Relaxed structures: FrRb3Se2

One point defect at a time was put into FrRb3Se2: Rb vacancy (site 1 of 3); Rb vacancy (site 3 of 3); Fr vacancy. The perfect cell has 24 atoms. Its lattice was held, and the atoms relaxed.

FrRb3Se2 (P-4m2), relaxed in r2SCAN:
{"group": "P-4m2", "cell": {"a": 5.804, "c": 8.207}, "sites": [["Fr", "1a", 0, 0, 0], ["Rb", "1b", 0.5, 0.5, 0], ["Rb", "1c", 0.5, 0.5, 0.5], ["Rb", "1d", 0, 0, 0.5], ["Se", "2g", 0, 0.5, 0.2614]]}

FrRb3Se2 (P-4m2), relaxed in PBEsol:
{"group": "P-4m2", "cell": {"a": 5.721, "c": 8.089}, "sites": [["Fr", "1a", 0, 0, 0], ["Rb", "1b", 0.5, 0.5, 0], ["Rb", "1c", 0.5, 0.5, 0.5], ["Rb", "1d", 0, 0, 0.5], ["Se", "2g", 0, 0.5, 0.2602]]}

A neutral Rb vacancy (site 1 of 3) in FrRb3Se2 (P-4m2), 24-atom cell, spin-polarized, relaxed in r2SCAN:
{"group": "I-4m2", "cell": {"a": 11.608, "c": 16.413}, "sites": [["Fr", "8g", 0.2364, 0.2364, 0], ["Rb", "2b", 0, 0, 0.5], ["Rb", "2c", 0, 0.5, 0.25], ["Rb", "2d", 0, 0.5, 0.75], ["Rb", "4e", 0, 0, 0.2403], ["Rb", "4f", 0, 0.5, 0.5028], ["Rb", "8h", 0.2496, 0.2504, 0.25], ["Se", "8i", 0, 0.2517, 0.3711], ["Se", "8i", 0, 0.2607, 0.8621]]}

A neutral Rb vacancy (site 1 of 3) in FrRb3Se2 (P-4m2), 24-atom cell, spin-polarized, relaxed in PBEsol:
{"group": "I-4m2", "cell": {"a": 11.441, "c": 16.178}, "sites": [["Fr", "8h", 0.2364, 0.2636, 0.75], ["Rb", "2a", 0, 0, 0], ["Rb", "2b", 0, 0, 0.5], ["Rb", "2c", 0, 0.5, 0.25], ["Rb", "4e", 0, 0, 0.2524], ["Rb", "4f", 0, 0.5, 0.5107], ["Rb", "8g", 0.2497, 0.2497, 0.5], ["Se", "8i", 0, 0.2394, 0.6137], ["Se", "8i", 0, 0.2488, 0.1214]]}

A neutral Rb vacancy (site 3 of 3) in FrRb3Se2 (P-4m2), 24-atom cell, spin-polarized, relaxed in r2SCAN:
{"group": "I-4m2", "cell": {"a": 11.608, "c": 16.413}, "sites": [["Fr", "2c", 0, 0.5, 0.25], ["Fr", "2d", 0, 0.5, 0.75], ["Fr", "4e", 0, 0, 0.2639], ["Rb", "2a", 0, 0, 0], ["Rb", "4f", 0, 0.5, 0.5029], ["Rb", "8g", 0.2412, 0.2412, 0.5], ["Rb", "8h", 0.2492, 0.2508, 0.25], ["Se", "8i", 0, 0.2482, 0.8785], ["Se", "8i", 0, 0.262, 0.3776]]}

A neutral Rb vacancy (site 3 of 3) in FrRb3Se2 (P-4m2), 24-atom cell, spin-polarized, relaxed in PBEsol:
{"group": "I-4m2", "cell": {"a": 11.441, "c": 16.178}, "sites": [["Fr", "2c", 0, 0.5, 0.25], ["Fr", "2d", 0, 0.5, 0.75], ["Fr", "4e", 0, 0, 0.2641], ["Rb", "2a", 0, 0, 0], ["Rb", "4f", 0, 0.5, 0.5021], ["Rb", "8g", 0.2403, 0.2403, 0.5], ["Rb", "8h", 0.249, 0.251, 0.25], ["Se", "8i", 0, 0.2485, 0.878], ["Se", "8i", 0, 0.2616, 0.3767]]}

A neutral Fr vacancy in FrRb3Se2 (P-4m2), 24-atom cell, spin-polarized, relaxed in r2SCAN:
{"group": "I-4m2", "cell": {"a": 11.608, "c": 16.413}, "sites": [["Fr", "2b", 0, 0, 0.5], ["Fr", "4f", 0, 0.5, 0.0001], ["Rb", "2c", 0, 0.5, 0.25], ["Rb", "2d", 0, 0.5, 0.75], ["Rb", "4e", 0, 0, 0.2359], ["Rb", "8g", 0.2323, 0.2323, 0], ["Rb", "8h", 0.2491, 0.2509, 0.25], ["Se", "8i", 0, 0.2512, 0.6319], ["Se", "8i", 0, 0.2555, 0.133]]}

A neutral Fr vacancy in FrRb3Se2 (P-4m2), 24-atom cell, spin-polarized, relaxed in PBEsol:
{"group": "I-4m2", "cell": {"a": 11.441, "c": 16.178}, "sites": [["Fr", "2b", 0, 0, 0.5], ["Fr", "4f", 0, 0.5, 0.0004], ["Rb", "2c", 0, 0.5, 0.25], ["Rb", "2d", 0, 0.5, 0.75], ["Rb", "4e", 0, 0, 0.2351], ["Rb", "8g", 0.2321, 0.2321, 0], ["Rb", "8h", 0.249, 0.251, 0.25], ["Se", "8i", 0, 0.2513, 0.6311], ["Se", "8i", 0, 0.256, 0.1324]]}
